Relaxed structures from a DFT study of these cases, among others:
- the reaction Hf(OCH3)2* + F* + CH3OH(g) → Hf(OCH3)3* + HF(g) at a top Hf atom (originally bonded to 6 F) on HfF4(100)
- the reaction Hf(OCH3)3* + F* → Hf vacancy + HfF(OCH3)3(g) at a top Hf atom (originally bonded to 6 F) on HfF4(100)
- the reaction Hf* + 4 F* → Hf vacancy + HfF4(g) at a top Hf atom (originally bonded to 6 F) on HfF4(100)
- the reaction Hf* + 4 F* + 3 CH3OH(g) → Hf vacancy + HfF(OCH3)3(g) + 3 HF(g) at a top Hf atom (originally bonded to 6 F) on HfF4(100)
- the etch reaction HfF4(s) + 3 CH3OH(g) → HfF(OCH3)3(g) + 3 HF(g) of bulk HfF4 (C2/c)
- the reaction Hf(OCH3)2* + F* + Si(CH3)3(OCH3)(g) → Hf(OCH3)3* + SiF(CH3)3(g) at a top Hf atom (originally bonded to 6 F) on HfF4(100)
- the reaction Hf* + 4 F* + 3 Si(CH3)3(OCH3)(g) → Hf vacancy + HfF(OCH3)3(g) + 3 SiF(CH3)3(g) at a top Hf atom (originally bonded to 6 F) on HfF4(100)
- a top Hf atom (originally bonded to 6 F) carrying 2 OCH3 (the surface has 2 F fewer) on HfF4(100)

They can include metastable forms and reference structures, such as a clean host or a free molecule. Learned potentials proposed many of the starting structures, and made any amorphous part.

A slab (3 C, 125 F, 9 H, 32 Hf and 3 O atoms), relaxed in r2SCAN+rVV10 with the first 54 atoms held:
172
Lattice="12.5099 0 0 -3.1301 12.1119 0 0 0 32.5" pbc="T T F"
F 6.862 3.337 6
F -0.847 4.198 6.009
F -0.958 9.393 6
F 3.844 10.254 6.009
F 12.185 1.041 6.611
F 3.534 3.062 6.595
F 4.365 7.097 6.611
F 8.224 9.118 6.595
F 9.27 5.714 6.898
F 1.45 11.769 6.898
F 7.005 0.626 7.086
F -0.815 6.682 7.086
F 9.272 3.13 7.294
F 1.452 9.186 7.294
Hf 7.364 2.529 7.61
Hf 10.753 4.718 7.566
Hf -0.456 8.585 7.61
Hf 2.933 10.774 7.566
F 1.586 2.205 8.095
F 6.276 8.261 8.095
F 4.196 5.037 8.199
F 8.885 11.093 8.199
F 5.468 2.561 8.308
F 10.158 8.617 8.308
F 11.482 2.902 8.389
F 3.661 8.958 8.389
Hf -0.117 1.059 8.47
Hf 3.429 3.119 8.461
Hf 4.573 7.115 8.47
Hf 8.118 9.175 8.461
F 7.421 4.031 8.985
F -0.319 5.206 9.028
F -0.399 10.087 8.985
F 4.371 11.262 9.028
F 1.973 4.347 9.243
F 6.662 10.404 9.243
F 10.512 0.708 9.254
F 3.602 1.217 9.28
F 8.157 1.512 9.276
F 6.129 6.044 9.302
F 2.691 6.764 9.254
F 8.292 7.274 9.28
F 0.337 7.568 9.277
F -1.691 12.1 9.302
F 9.638 5.04 9.384
F 1.818 11.096 9.384
F 0.243 1.979 10.409
F 4.248 3.604 10.396
Hf 7.881 5.522 10.368
Hf 1.084 5.927 10.354
F 4.932 8.034 10.41
F 8.938 9.661 10.396
Hf 0.06 11.578 10.368
Hf 5.774 11.983 10.354
F 7.151 0.316 11.402
F 6.284 4.602 11.417
F 2.784 5.403 11.413
F -0.669 6.356 11.412
F -1.533 10.653 11.409
F 7.47 11.458 11.415
F 4.664 0.395 11.499
F 2.287 0.922 11.518
F 9.432 1.511 11.524
F 8.657 3.915 11.468
F 0.614 4.205 11.455
F 9.345 6.449 11.512
F 6.976 6.978 11.521
F 1.619 7.567 11.512
F 0.842 9.972 11.461
F 5.299 10.261 11.455
F 0.003 0.394 12.349
Hf 0.915 2.274 12.336
Hf 4.384 4.426 12.314
Hf 5.606 8.324 12.335
Hf 9.08 10.485 12.308
F 2.784 3.083 12.36
F 4.694 6.446 12.357
F 7.472 9.142 12.361
F 5.169 2.572 12.743
F 11.422 2.58 12.708
F 3.603 8.629 12.706
F 9.85 8.628 12.738
Hf 5.966 0.708 13.103
F 7.553 2.07 13.107
Hf 9.429 2.873 13.132
F 10.328 4.757 13.073
Hf 10.647 6.769 13.113
F -0.271 8.122 13.074
Hf 1.606 8.923 13.118
F 2.514 10.81 13.069
F 0.897 3.615 13.941
F 5.693 4.763 13.939
F -0.227 5.782 13.948
F 5.593 9.658 13.935
F -2.111 10.824 13.918
F 4.497 11.83 13.901
F 4.023 0.52 13.981
F 9.752 0.989 14.025
F 1.622 1.227 14.026
F 8.086 4.189 14.036
F 3.172 4.903 13.97
F 8.716 6.583 14.033
F 1.908 7.038 14.019
F 6.304 7.27 14.047
F 0.263 10.23 14.025
F 7.877 10.966 13.967
F 6.084 1.407 15.041
F 10.191 3.215 15.05
F -1.722 7.526 15.028
F 2.358 9.263 15.026
Hf 1.432 5.272 15.082
Hf 7.137 5.686 15.116
Hf 6.133 11.317 15.058
Hf -0.654 11.754 15.091
F 7.044 9.716 16.034
F 8.323 0.775 16.122
F 2.326 3.663 16.067
F 4.543 10.495 16.136
F -2.44 12.101 16.129
F 6.741 3.891 16.194
F -0.159 4.431 16.175
F 8.889 5.22 16.229
F 5.387 6.001 16.212
F 0.496 6.848 16.158
F -1.084 9.999 16.213
F 1.109 11.266 16.186
F 10.589 0.015 16.436
F 2.836 1.168 16.42
F 2.785 6.028 16.425
F 7.439 7.196 16.508
Hf 6.893 1.979 16.964
Hf 10.46 4.119 16.981
Hf -0.957 8.078 16.964
F 3.711 8.332 16.976
F 9.532 8.441 17.04
Hf 2.664 10.136 16.951
F 11.493 2.29 17.149
F 4.895 2.372 17.098
F 8.797 2.892 17.252
F 10.89 6.133 17.336
F 0.97 8.97 17.272
F 6.225 0.034 17.358
Hf 12.025 0.446 17.819
Hf 2.924 2.718 17.876
Hf 4.179 6.53 17.879
Hf 7.58 8.77 17.88
F 8.897 10.577 18.103
O 4.125 4.48 18.332
F 1.254 1.257 18.358
F 6.412 10.17 18.492
F 1.527 3.829 18.577
O 5.868 7.56 18.641
F 6.903 2.139 18.845
F -0.974 8.248 18.837
F 2.828 10.002 18.827
F 10.523 4.061 18.856
O 2.952 6.894 19.24
F 11.105 0.707 19.435
F 3.608 1.893 19.439
F 8.45 8.176 19.456
C 4.819 4.439 19.601
H 5.418 3.534 19.673
H 5.519 5.288 19.67
H 1.171 6.271 20.039
H 1.409 8.039 19.951
C 5.583 8.02 20.009
H 4.883 8.852 19.972
C 1.894 7.082 20.147
H 4.106 4.494 20.425
H 6.512 8.327 20.482
H 5.157 7.199 20.585
H 2.285 7.082 21.168

A slab (3 C, 125 F, 9 H, 32 Hf and 3 O atoms), relaxed in r2SCAN+rVV10 with the first 54 atoms held:
172
Lattice="12.5099 0 0 -3.1301 12.1119 0 0 0 32.5" pbc="T T F"
F 6.862 3.337 6
F -0.847 4.198 6.009
F -0.958 9.393 6
F 3.844 10.254 6.009
F 12.185 1.041 6.611
F 3.534 3.062 6.595
F 4.365 7.097 6.611
F 8.224 9.118 6.595
F 9.27 5.714 6.898
F 1.45 11.769 6.898
F 7.005 0.626 7.086
F -0.815 6.682 7.086
F 9.272 3.13 7.294
F 1.452 9.186 7.294
Hf 7.364 2.529 7.61
Hf 10.753 4.718 7.566
Hf -0.456 8.585 7.61
Hf 2.933 10.774 7.566
F 1.586 2.205 8.095
F 6.276 8.261 8.095
F 4.196 5.037 8.199
F 8.885 11.093 8.199
F 5.468 2.561 8.308
F 10.158 8.617 8.308
F 11.482 2.902 8.389
F 3.661 8.958 8.389
Hf -0.117 1.059 8.47
Hf 3.429 3.119 8.461
Hf 4.573 7.115 8.47
Hf 8.118 9.175 8.461
F 7.421 4.031 8.985
F -0.319 5.206 9.028
F -0.399 10.087 8.985
F 4.371 11.262 9.028
F 1.973 4.347 9.243
F 6.662 10.404 9.243
F 10.512 0.708 9.254
F 3.602 1.217 9.28
F 8.157 1.512 9.276
F 6.129 6.044 9.302
F 2.691 6.764 9.254
F 8.292 7.274 9.28
F 0.337 7.568 9.277
F -1.691 12.1 9.302
F 9.638 5.04 9.384
F 1.818 11.096 9.384
F 0.243 1.979 10.409
F 4.248 3.604 10.396
Hf 7.881 5.522 10.368
Hf 1.084 5.927 10.354
F 4.932 8.034 10.41
F 8.938 9.661 10.396
Hf 0.06 11.578 10.368
Hf 5.774 11.983 10.354
F 7.151 0.316 11.402
F 6.284 4.602 11.417
F 2.784 5.403 11.413
F -0.669 6.357 11.411
F -1.533 10.653 11.409
F 7.47 11.458 11.415
F 4.664 0.395 11.5
F 2.287 0.922 11.518
F 9.432 1.511 11.524
F 8.657 3.915 11.468
F 0.614 4.205 11.455
F 9.345 6.449 11.512
F 6.976 6.978 11.521
F 1.619 7.567 11.512
F 0.842 9.972 11.461
F 5.299 10.261 11.455
F 0.002 0.394 12.349
Hf 0.915 2.274 12.336
Hf 4.384 4.427 12.314
Hf 5.606 8.324 12.335
Hf 9.08 10.485 12.308
F 2.784 3.083 12.36
F 4.694 6.446 12.357
F 7.472 9.141 12.361
F 5.169 2.572 12.743
F 11.422 2.58 12.708
F 3.603 8.629 12.706
F 9.85 8.628 12.738
Hf 5.966 0.708 13.103
F 7.553 2.07 13.107
Hf 9.429 2.873 13.132
F 10.328 4.757 13.074
Hf 10.648 6.769 13.113
F -0.271 8.123 13.074
Hf 1.606 8.923 13.118
F 2.514 10.81 13.068
F 0.897 3.614 13.941
F 5.693 4.763 13.939
F -0.226 5.782 13.947
F 5.593 9.658 13.935
F -2.111 10.824 13.918
F 4.497 11.829 13.902
F 4.023 0.519 13.981
F 9.752 0.989 14.025
F 1.622 1.227 14.026
F 8.085 4.188 14.036
F 3.172 4.904 13.969
F 8.715 6.582 14.033
F 1.908 7.039 14.019
F 6.303 7.27 14.047
F 0.263 10.23 14.024
F 7.877 10.966 13.967
F 6.084 1.408 15.041
F 10.191 3.215 15.05
F -1.723 7.525 15.028
F 2.358 9.264 15.026
Hf 1.432 5.272 15.082
Hf 7.138 5.686 15.116
Hf 6.133 11.317 15.058
Hf -0.654 11.754 15.091
F 7.044 9.717 16.034
F 8.323 0.775 16.123
F 2.327 3.662 16.065
F 4.544 10.495 16.137
F -2.44 12.101 16.129
F 6.74 3.892 16.195
F -0.16 4.431 16.173
F 8.89 5.22 16.228
F 5.388 6.001 16.213
F 0.495 6.848 16.158
F -1.084 9.998 16.212
F 1.109 11.266 16.186
F 10.589 0.015 16.437
F 2.837 1.168 16.419
F 2.784 6.028 16.425
F 7.44 7.196 16.508
Hf 6.893 1.979 16.964
Hf 10.46 4.119 16.981
Hf -0.958 8.077 16.964
F 3.71 8.332 16.975
F 9.532 8.441 17.041
Hf 2.664 10.136 16.951
F 11.494 2.29 17.149
F 4.895 2.373 17.099
F 8.797 2.891 17.253
F 10.89 6.133 17.336
F 0.97 8.969 17.272
F 6.224 0.035 17.357
Hf 12.025 0.446 17.819
Hf 2.924 2.718 17.875
Hf 4.179 6.53 17.88
Hf 7.58 8.77 17.88
F 8.897 10.577 18.105
O 4.122 4.481 18.331
F 1.256 1.256 18.358
F 6.411 10.17 18.492
F 1.523 3.827 18.572
O 5.868 7.561 18.641
F 6.903 2.138 18.845
F -0.973 8.248 18.837
F 2.827 10.005 18.828
F 10.523 4.06 18.856
O 2.955 6.897 19.242
F 11.108 0.712 19.435
F 3.609 1.896 19.439
F 8.45 8.176 19.456
C 4.822 4.44 19.598
H 5.422 3.536 19.668
H 5.521 5.289 19.664
H 1.388 8.021 19.934
C 5.583 8.021 20.008
H 4.877 8.849 19.972
H 1.209 6.252 20.099
C 1.907 7.09 20.161
H 4.111 4.495 20.424
H 6.51 8.334 20.48
H 5.163 7.198 20.586
H 2.317 7.145 21.172

A slab (3 C, 125 F, 9 H, 32 Hf and 3 O atoms), relaxed in r2SCAN+rVV10 with the first 54 atoms held:
172
Lattice="12.5099 0 0 -3.1301 12.1119 0 0 0 32.5" pbc="T T F"
F 6.862 3.337 6
F -0.847 4.198 6.009
F -0.958 9.393 6
F 3.844 10.254 6.009
F 12.185 1.041 6.611
F 3.534 3.062 6.595
F 4.365 7.097 6.611
F 8.224 9.118 6.595
F 9.27 5.714 6.898
F 1.45 11.769 6.898
F 7.005 0.626 7.086
F -0.815 6.682 7.086
F 9.272 3.13 7.294
F 1.452 9.186 7.294
Hf 7.364 2.529 7.61
Hf 10.753 4.718 7.566
Hf -0.456 8.585 7.61
Hf 2.933 10.774 7.566
F 1.586 2.205 8.095
F 6.276 8.261 8.095
F 4.196 5.037 8.199
F 8.885 11.093 8.199
F 5.468 2.561 8.308
F 10.158 8.617 8.308
F 11.482 2.902 8.389
F 3.661 8.958 8.389
Hf -0.117 1.059 8.47
Hf 3.429 3.119 8.461
Hf 4.573 7.115 8.47
Hf 8.118 9.175 8.461
F 7.421 4.031 8.985
F -0.319 5.206 9.028
F -0.399 10.087 8.985
F 4.371 11.262 9.028
F 1.973 4.347 9.243
F 6.662 10.404 9.243
F 10.512 0.708 9.254
F 3.602 1.217 9.28
F 8.157 1.512 9.276
F 6.129 6.044 9.302
F 2.691 6.764 9.254
F 8.292 7.274 9.28
F 0.337 7.568 9.277
F -1.691 12.1 9.302
F 9.638 5.04 9.384
F 1.818 11.096 9.384
F 0.243 1.979 10.409
F 4.248 3.604 10.396
Hf 7.881 5.522 10.368
Hf 1.084 5.927 10.354
F 4.932 8.034 10.41
F 8.938 9.661 10.396
Hf 0.06 11.578 10.368
Hf 5.774 11.983 10.354
F 7.148 0.325 11.396
F 6.285 4.599 11.411
F 2.773 5.397 11.42
F -0.661 6.356 11.418
F -1.533 10.654 11.407
F 7.469 11.458 11.417
F 4.668 0.39 11.495
F 2.29 0.922 11.521
F 9.429 1.513 11.52
F 8.662 3.907 11.452
F 0.612 4.2 11.456
F 9.352 6.445 11.509
F 6.977 6.979 11.517
F 1.624 7.57 11.516
F 0.842 9.979 11.48
F 5.295 10.264 11.455
F 0.007 0.389 12.346
Hf 0.915 2.272 12.341
Hf 4.381 4.426 12.312
F 4.685 6.446 12.336
Hf 5.605 8.329 12.33
Hf 9.082 10.483 12.309
F 2.783 3.081 12.368
F 7.475 9.141 12.357
F 5.165 2.566 12.739
F 11.426 2.574 12.716
F 3.607 8.633 12.713
F 9.861 8.629 12.728
Hf 5.963 0.704 13.098
F 7.549 2.076 13.126
Hf 9.429 2.878 13.12
F 10.347 4.752 13.058
Hf 10.651 6.769 13.12
F -0.264 8.115 13.082
Hf 1.612 8.915 13.134
F 2.509 10.807 13.096
F 0.901 3.621 13.948
F 5.692 4.761 13.911
F 5.612 9.657 13.942
F -2.1 10.816 13.92
F 4.515 11.832 13.861
F 3.998 0.502 13.962
F 9.762 0.997 14.008
F 1.603 1.22 14.042
F 8.095 4.222 13.982
F 3.177 4.895 13.988
F -0.234 5.785 13.976
F 8.729 6.59 14.006
F 1.912 7.023 14.026
F 6.288 7.264 14.016
F 7.885 10.964 13.971
F 0.27 10.2 14.063
F 6.054 1.367 15.041
F -1.732 7.549 15.044
F 2.383 9.228 15.044
Hf 6.132 11.339 15.048
F 10.166 3.22 15.052
Hf 1.436 5.27 15.1
Hf 7.137 5.693 15.08
Hf -0.652 11.741 15.097
F 8.296 0.799 16.095
F 2.305 3.658 16.098
F 6.766 3.865 16.106
F 7.032 9.794 16.093
F 4.518 10.535 16.103
F -0.17 4.432 16.184
F 8.866 5.218 16.224
F 5.402 5.957 16.19
F 0.499 6.838 16.172
F -1.072 9.999 16.249
F 1.138 11.263 16.183
F -2.448 12.063 16.152
F 7.509 7.286 16.332
F 10.574 0.102 16.407
F 2.833 1.154 16.417
F 2.792 6.022 16.474
Hf 6.856 1.996 16.952
F 4.857 2.475 17.002
Hf 10.439 4.121 16.978
Hf -0.944 8.073 16.984
F 3.825 8.343 17.028
Hf 2.687 10.133 16.966
F 11.499 2.321 17.18
F 9.558 8.458 17.174
F 8.778 2.882 17.263
F 10.866 6.132 17.319
F 0.998 8.956 17.261
F 6.221 0.065 17.396
Hf 12.002 0.461 17.814
Hf 2.929 2.691 17.881
Hf 4.219 6.509 17.915
Hf 7.517 8.71 17.898
F 8.651 10.606 18.125
F 1.251 1.226 18.35
O 4.078 4.487 18.478
H 8.001 6.063 18.514
O 6.159 7.081 18.521
F 6.056 9.797 18.466
F 1.531 3.756 18.649
H 6.583 5.019 18.626
F 6.772 2.329 18.811
F 2.796 10.03 18.839
F 10.436 4.104 18.857
C 7.001 5.977 18.947
F -0.88 8.169 18.863
F 3.662 1.727 19.337
O 3.129 7.042 19.332
F 11.11 0.773 19.438
F 8.342 8.344 19.562
C 4.33 4.407 19.913
H 1.472 8.091 19.935
H 7.103 5.998 20.03
H 5.044 3.607 20.101
H 4.74 5.352 20.28
C 2.227 7.422 20.346
H 3.392 4.223 20.438
H 1.74 6.532 20.75
H 2.77 7.941 21.137

A slab (3 C, 125 F, 9 H, 32 Hf and 3 O atoms), relaxed in r2SCAN+rVV10 with the first 54 atoms held:
172
Lattice="12.5099 0 0 -3.1301 12.1119 0 0 0 32.5" pbc="T T F"
F 6.862 3.337 6
F -0.847 4.198 6.009
F -0.958 9.393 6
F 3.844 10.254 6.009
F 12.185 1.041 6.611
F 3.534 3.062 6.595
F 4.365 7.097 6.611
F 8.224 9.118 6.595
F 9.27 5.714 6.898
F 1.45 11.769 6.898
F 7.005 0.626 7.086
F -0.815 6.682 7.086
F 9.272 3.13 7.294
F 1.452 9.186 7.294
Hf 7.364 2.529 7.61
Hf 10.753 4.718 7.566
Hf -0.456 8.585 7.61
Hf 2.933 10.774 7.566
F 1.586 2.205 8.095
F 6.276 8.261 8.095
F 4.196 5.037 8.199
F 8.885 11.093 8.199
F 5.468 2.561 8.308
F 10.158 8.617 8.308
F 11.482 2.902 8.389
F 3.661 8.958 8.389
Hf -0.117 1.059 8.47
Hf 3.429 3.119 8.461
Hf 4.573 7.115 8.47
Hf 8.118 9.175 8.461
F 7.421 4.031 8.985
F -0.319 5.206 9.028
F -0.399 10.087 8.985
F 4.371 11.262 9.028
F 1.973 4.347 9.243
F 6.662 10.404 9.243
F 10.512 0.708 9.254
F 3.602 1.217 9.28
F 8.157 1.512 9.276
F 6.129 6.044 9.302
F 2.691 6.764 9.254
F 8.292 7.274 9.28
F 0.337 7.568 9.277
F -1.691 12.1 9.302
F 9.638 5.04 9.384
F 1.818 11.096 9.384
F 0.243 1.979 10.409
F 4.248 3.604 10.396
Hf 7.881 5.522 10.368
Hf 1.084 5.927 10.354
F 4.932 8.034 10.41
F 8.938 9.661 10.396
Hf 0.06 11.578 10.368
Hf 5.774 11.983 10.354
F 7.154 0.315 11.409
F 6.28 4.597 11.425
F 2.78 5.406 11.425
F -0.666 6.357 11.416
F 5.3 10.258 11.446
F -1.529 10.655 11.401
F 7.472 11.46 11.412
F 4.666 0.381 11.518
F 2.288 0.931 11.497
F 9.436 1.511 11.522
F 8.652 3.908 11.451
F 0.614 4.209 11.468
F 9.34 6.454 11.509
F 6.971 6.967 11.532
F 1.622 7.577 11.494
F 0.849 9.973 11.463
Hf 0.916 2.274 12.334
F 2.781 3.09 12.349
Hf 4.385 4.422 12.321
Hf 5.608 8.324 12.343
F 7.476 9.133 12.35
Hf 9.079 10.485 12.298
F 0.006 0.396 12.354
F 4.691 6.441 12.369
F 11.429 2.59 12.717
F 3.605 8.618 12.709
F 9.854 8.626 12.716
F 5.162 2.566 12.767
F 10.317 4.761 13.045
Hf 5.981 0.7 13.122
F 7.549 2.08 13.109
Hf 9.425 2.877 13.123
Hf 10.633 6.773 13.115
F -0.265 8.107 13.079
Hf 1.611 8.918 13.107
F 2.538 10.798 13.089
F 5.601 9.674 13.914
F -2.097 10.803 13.888
F 4.521 11.86 13.92
F 4.058 0.503 14.004
F 9.77 1.001 14.026
F 1.69 1.224 13.975
F 0.918 3.599 13.977
F 8.065 4.212 14.003
F 5.671 4.763 13.963
F 3.164 4.867 14.002
F -0.259 5.761 13.961
F 8.71 6.585 14.047
F 1.898 7.007 13.971
F 0.269 10.22 14.008
F 7.895 10.952 13.957
F 6.285 7.26 14.073
F 10.144 3.246 15.033
F -1.74 7.556 15.018
F 2.343 9.213 15.032
F 6.112 1.405 15.08
Hf 1.41 5.297 15.066
Hf 7.133 5.673 15.133
Hf 6.18 11.322 15.083
Hf -0.661 11.725 15.065
F 0.683 0.103 15.979
F 7.001 9.663 16.006
F 0.472 6.86 16.134
F 4.516 10.522 16.091
F 8.392 0.779 16.172
F 2.288 3.768 16.224
F 6.736 3.827 16.174
F -0.146 4.422 16.203
F 8.852 5.18 16.249
F -1.108 10.01 16.196
F 1.115 11.256 16.175
F 5.393 5.919 16.301
F 2.876 1.16 16.384
F 2.779 6.116 16.37
F 7.53 12.054 16.422
F 7.434 7.192 16.509
Hf 2.666 10.134 16.941
Hf 6.957 1.952 16.984
Hf 10.467 4.081 16.984
Hf -0.987 8.087 16.97
F 3.778 8.351 16.986
F 11.34 2.225 17.06
F 9.525 8.477 17.088
F 4.914 2.34 17.166
F 8.779 2.91 17.345
F 10.863 6.13 17.277
F 0.959 8.968 17.255
F 6.236 0.032 17.371
Hf 12.21 0.448 17.84
Hf 3.001 2.624 17.792
Hf 4.125 6.552 17.889
Hf 7.512 8.776 17.883
F 1.049 2.268 18.067
F 8.596 10.575 18.11
O 3.823 4.461 18.397
F 6.127 9.988 18.443
F -1.72 11.935 18.465
O 5.856 7.382 18.689
F -0.932 8.145 18.849
F 2.8 9.997 18.816
F 6.857 2.145 18.865
F 10.655 4.078 18.855
O 2.896 6.97 19.236
F 11.321 0.869 19.448
F 3.343 1.926 19.509
F 8.364 8.183 19.47
H 5.187 3.443 19.636
C 4.651 4.388 19.595
H 5.417 5.175 19.561
H 1.348 8.155 19.876
C 5.775 7.616 20.129
C 1.934 7.3 20.211
H 5.752 8.688 20.317
H 1.269 6.45 20.377
H 4.031 4.517 20.481
H 4.863 7.177 20.531
H 6.646 7.171 20.604
H 2.438 7.557 21.145

A molecule (3 C, 1 F, 9 H, 1 Hf and 3 O atoms), relaxed in r2SCAN+rVV10:
17
pbc="F F F"
Hf -0.234 -0.735 -0.467
F -0.729 -2.3 -1.459
O -0.836 0.805 -1.416
C -1.23 2.001 -2.017
H -1.731 1.801 -2.968
H -1.921 2.547 -1.369
H -0.361 2.637 -2.211
O -1.057 -0.816 1.251
C -1.602 -0.769 2.534
H -0.81 -0.736 3.287
H -2.218 -1.653 2.718
H -2.23 0.12 2.652
O 1.664 -0.701 -0.29
C 3.04 -0.575 -0.1
H 3.407 0.352 -0.55
H 3.282 -0.561 0.967
H 3.565 -1.415 -0.563
